Relaxed structures: Cr(110) on MgGa2O4(001) (spinel structure)

The metal film is strained to fit the substrate, and the learned potential PET-MAD placed it. DFT then relaxed the substrate's upper half and the film's two nearest planes, with the rest of the film rigid.

The substrate's slab alone (16 Ga, 8 Mg and 32 O atoms), relaxed in r2SCAN+rVV10:
56
Lattice="5.8832 5.8832 0 -5.8832 5.8832 0 0 0 25.7644" pbc="T T F"
O 0.004 2.979 5.5
O 0.004 5.614 5.52
O -0.006 9.092 5.522
O -0.005 11.727 5.5
O -2.819 3.093 5.712
O 2.822 3.096 5.731
O -3.066 5.73 5.709
O 3.06 5.731 5.735
Mg -1.439 1.466 5.757
Mg 1.44 1.476 5.753
Ga -1.409 4.402 5.764
Ga 1.422 4.412 5.784
Ga -1.426 10.294 5.784
Ga 1.407 10.305 5.764
Mg -0.001 7.354 6.497
O -4.273 4.397 7.688
O -1.611 4.428 7.688
O 1.621 4.428 7.715
O 4.261 4.395 7.716
Ga -2.906 5.873 7.773
Ga 2.908 5.879 7.814
O -4.199 7.348 7.779
O -1.558 7.348 7.798
O 1.556 7.36 7.799
O 4.197 7.361 7.781
Ga -2.91 8.829 7.816
Ga 2.905 8.835 7.774
Mg 0 4.412 8.787
Mg 0 10.296 8.787
Ga -1.467 1.504 9.755
O -2.935 5.97 9.774
O 2.935 6.099 9.793
Ga -4.416 7.321 9.757
Ga -1.461 7.318 9.798
Ga 1.46 7.39 9.798
O -2.936 8.61 9.794
O 2.935 8.739 9.774
O 0.015 0.151 9.858
O -0.016 2.79 9.859
O -0.016 6.023 9.886
O 0.015 8.685 9.886
Mg -2.942 4.413 11.073
O -1.318 1.354 11.842
O 1.317 1.589 11.843
Ga -0.002 2.989 11.79
Mg 2.936 2.972 11.819
Ga 0.009 5.821 11.811
Mg 2.946 5.853 11.819
Ga -0.009 8.887 11.81
Ga 0.001 11.72 11.79
O 1.319 7.23 11.864
O -1.319 7.479 11.863
O -1.205 4.409 12.05
O 1.431 4.408 12.072
O -1.433 10.301 12.072
O 1.203 10.301 12.05

The strained film alone (48 Cr atoms), relaxed in r2SCAN+rVV10:
48
Lattice="5.8832 5.8832 0 -5.8832 5.8832 0 0 0 25.7644" pbc="T T F"
Cr 0.144 0.338 14.281
Cr -1.817 2.299 14.281
Cr 0.634 2.79 14.281
Cr 3.085 3.28 14.281
Cr -3.778 4.26 14.281
Cr -1.327 4.751 14.281
Cr 1.125 5.241 14.281
Cr 3.576 5.731 14.281
Cr -3.288 6.712 14.281
Cr -0.837 7.202 14.281
Cr 1.615 7.692 14.281
Cr -0.346 9.653 14.281
Cr -0.837 1.319 16.385
Cr 1.615 1.809 16.385
Cr -2.798 3.28 16.385
Cr -0.347 3.77 16.385
Cr 2.105 4.26 16.385
Cr 4.556 4.751 16.385
Cr -4.759 5.241 16.385
Cr -2.308 5.731 16.385
Cr 0.144 6.221 16.385
Cr 2.595 6.712 16.385
Cr -1.817 8.182 16.385
Cr 0.634 8.673 16.385
Cr 0.144 0.338 18.487
Cr -1.817 2.299 18.487
Cr 0.634 2.79 18.487
Cr 3.085 3.28 18.487
Cr -3.778 4.26 18.487
Cr -1.327 4.751 18.487
Cr 1.124 5.241 18.487
Cr 3.576 5.731 18.487
Cr -3.288 6.712 18.487
Cr -0.837 7.202 18.487
Cr 1.615 7.692 18.487
Cr -0.346 9.653 18.487
Cr -0.837 1.319 20.569
Cr 1.615 1.809 20.569
Cr -2.798 3.28 20.569
Cr -0.346 3.77 20.569
Cr 2.105 4.26 20.569
Cr 4.556 4.751 20.569
Cr -4.759 5.241 20.569
Cr -2.308 5.731 20.569
Cr 0.144 6.222 20.569
Cr 2.595 6.712 20.569
Cr -1.817 8.182 20.569
Cr 0.634 8.673 20.569
